Relaxed surfaces of BaY2MgO5 (Pnma)

Miller indices refer to the conventional cell with roughly a = 12.3 Å, b = 5.7 Å, c = 7.1 Å. A slab's termination, or an adsorbate's site, needn't be the most stable one. Unless it was free, the lattice is the bulk crystal's, which may come from another functional.

A (011) slab (20 Ba, 20 Mg, 100 O and 40 Y atoms), relaxed in r2SCAN+rVV10 with the first 72 atoms held:
180
Lattice="9.0641 0 0 0 12.2785 0 0 0 37.4112" pbc="T T F"
Y 7.647 8.68 14.841
Y 3.115 9.738 14.841
Y 3.219 0.9 14.925
Y 7.751 5.239 14.925
O 0.919 8.918 14.927
O 5.451 9.5 14.927
O 5.582 0.818 15.045
O 1.05 5.321 15.045
O 3.392 7.377 15.064
O 7.924 11.04 15.064
Ba 8.747 1.224 15.727
Ba 4.215 4.916 15.727
O 6.489 6.957 15.776
O 1.957 11.461 15.776
O 2.1 2.779 15.878
O 6.632 3.36 15.878
Mg 4.837 8.005 16.228
Mg 0.305 10.412 16.228
Mg 5.493 1.866 16.756
Mg 0.961 4.273 16.756
O 8.229 8.918 17.105
O 3.697 9.5 17.105
O 3.84 0.818 17.208
O 8.372 5.321 17.208
Ba 1.582 7.363 17.256
Ba 6.114 11.055 17.256
O 6.938 1.238 17.92
O 2.406 4.901 17.92
O 4.748 6.957 17.938
O 0.216 11.461 17.938
Y 2.682 2.541 18.142
O 0.346 2.779 18.057
O 4.878 3.36 18.057
Y 7.214 3.598 18.142
Y 7.11 7.039 18.058
Y 2.578 11.378 18.058
Y 4.081 8.68 19.269
Y 8.613 9.738 19.269
Y 8.718 0.9 19.353
Y 4.186 5.239 19.353
O 6.418 8.918 19.355
O 1.886 9.5 19.355
O 2.016 0.818 19.473
O 6.548 5.321 19.473
O 8.89 7.377 19.492
O 4.358 11.04 19.492
Ba 5.182 1.224 20.155
Ba 0.65 4.916 20.155
O 2.923 6.957 20.204
O 7.455 11.461 20.204
O 7.599 2.779 20.306
O 3.067 3.36 20.306
Mg 1.271 8.005 20.655
Mg 5.803 10.412 20.655
Mg 1.927 1.866 21.184
Mg 6.459 4.273 21.184
O 4.663 8.918 21.533
O 0.131 9.5 21.533
O 0.274 0.818 21.635
O 4.806 5.321 21.635
Ba 7.08 7.363 21.684
Ba 2.548 11.055 21.684
O 3.372 1.238 22.347
O 7.904 4.901 22.347
O 1.182 6.957 22.366
O 5.714 11.461 22.366
O 5.844 2.779 22.484
O 1.312 3.36 22.484
Y 3.544 7.039 22.486
Y 8.076 11.378 22.486
Y 8.181 2.541 22.57
Y 3.649 3.598 22.57
Mg 3.235 1.697 8.134
Mg 7.767 4.442 8.134
O 1.565 0.887 8.189
O 6.097 5.252 8.189
O 6.236 8.765 8.333
O 1.704 9.653 8.333
Ba 8.778 7.783 8.365
Ba 4.246 10.635 8.365
O 4.879 1.211 8.911
O 0.347 4.929 8.911
O 7.478 2.827 9.145
O 2.946 3.312 9.145
O 2.939 6.99 9.175
Y 5.173 7.043 9.222
Y 0.641 11.375 9.222
O 7.471 11.428 9.175
Y 0.671 2.596 9.373
Y 5.203 3.543 9.373
Y 6.792 0.838 10.349
Y 2.26 5.302 10.349
Y 2.188 8.677 10.367
Y 6.72 9.741 10.367
O 4.5 8.967 10.533
O 9.032 9.451 10.533
O 0.082 0.877 10.638
O 4.615 5.262 10.638
O 6.975 7.321 10.648
O 2.443 11.097 10.648
O 0.986 6.934 11.31
O 5.518 11.484 11.31
Ba 3.269 1.178 11.393
O 5.636 2.752 11.413
O 1.103 3.388 11.413
Ba 7.801 4.961 11.393
Mg 8.41 7.998 11.8
Mg 3.877 10.42 11.8
Mg 9.031 1.862 12.342
Mg 4.499 4.278 12.342
O 2.729 8.926 12.682
O 7.261 9.492 12.682
O 7.391 0.815 12.767
O 2.859 5.324 12.767
Ba 5.14 7.382 12.821
Ba 0.608 11.036 12.821
O 1.443 1.249 13.483
O 5.975 4.89 13.483
O 8.321 6.944 13.505
O 3.789 11.474 13.505
O 3.914 2.778 13.63
O 8.446 3.362 13.63
Y 1.623 7.038 13.607
Y 6.156 11.38 13.607
Y 6.246 2.528 13.706
Y 1.713 3.611 13.706
Y 0.518 8.667 23.706
Y 5.05 9.75 23.706
Y 5.14 0.898 23.804
Y 0.608 5.241 23.804
O 2.85 8.917 23.781
O 7.382 9.501 23.781
O 7.507 0.805 23.906
O 2.975 5.335 23.906
O 5.321 7.389 23.928
O 0.789 11.029 23.928
Ba 1.623 1.243 24.59
Ba 6.155 4.897 24.59
O 8.437 6.954 24.644
O 3.905 11.464 24.644
O 4.035 2.787 24.729
O 8.567 3.353 24.729
Mg 6.797 8.001 25.069
Mg 2.265 10.417 25.069
Mg 7.418 1.859 25.611
Mg 2.886 4.281 25.611
Ba 3.495 7.318 26.018
O 1.128 8.891 25.998
O 5.66 9.527 25.998
Ba 8.027 11.1 26.018
O 5.777 0.794 26.101
O 1.245 5.345 26.101
O 8.853 1.182 26.763
O 4.321 4.957 26.763
O 6.681 7.016 26.773
O 2.149 11.402 26.773
O 2.264 2.828 26.878
O 6.796 3.311 26.878
Y 4.576 2.537 27.044
Y 0.044 3.602 27.044
Y 9.035 6.977 27.062
Y 4.503 11.441 27.062
Y 6.092 8.736 28.038
Y 1.56 9.682 28.038
Y 1.59 0.903 28.189
O 3.825 0.851 28.236
Y 6.123 5.236 28.189
O 8.357 5.289 28.236
O 8.35 8.967 28.266
O 3.818 9.451 28.266
O 1.884 7.35 28.501
O 6.416 11.068 28.501
Ba 7.05 1.643 29.046
Ba 2.518 4.496 29.046
O 0.528 2.626 29.078
O 5.06 3.513 29.078
O 5.198 7.027 29.222
O 0.666 11.391 29.222
Mg 3.528 7.837 29.277
Mg 8.06 10.581 29.277
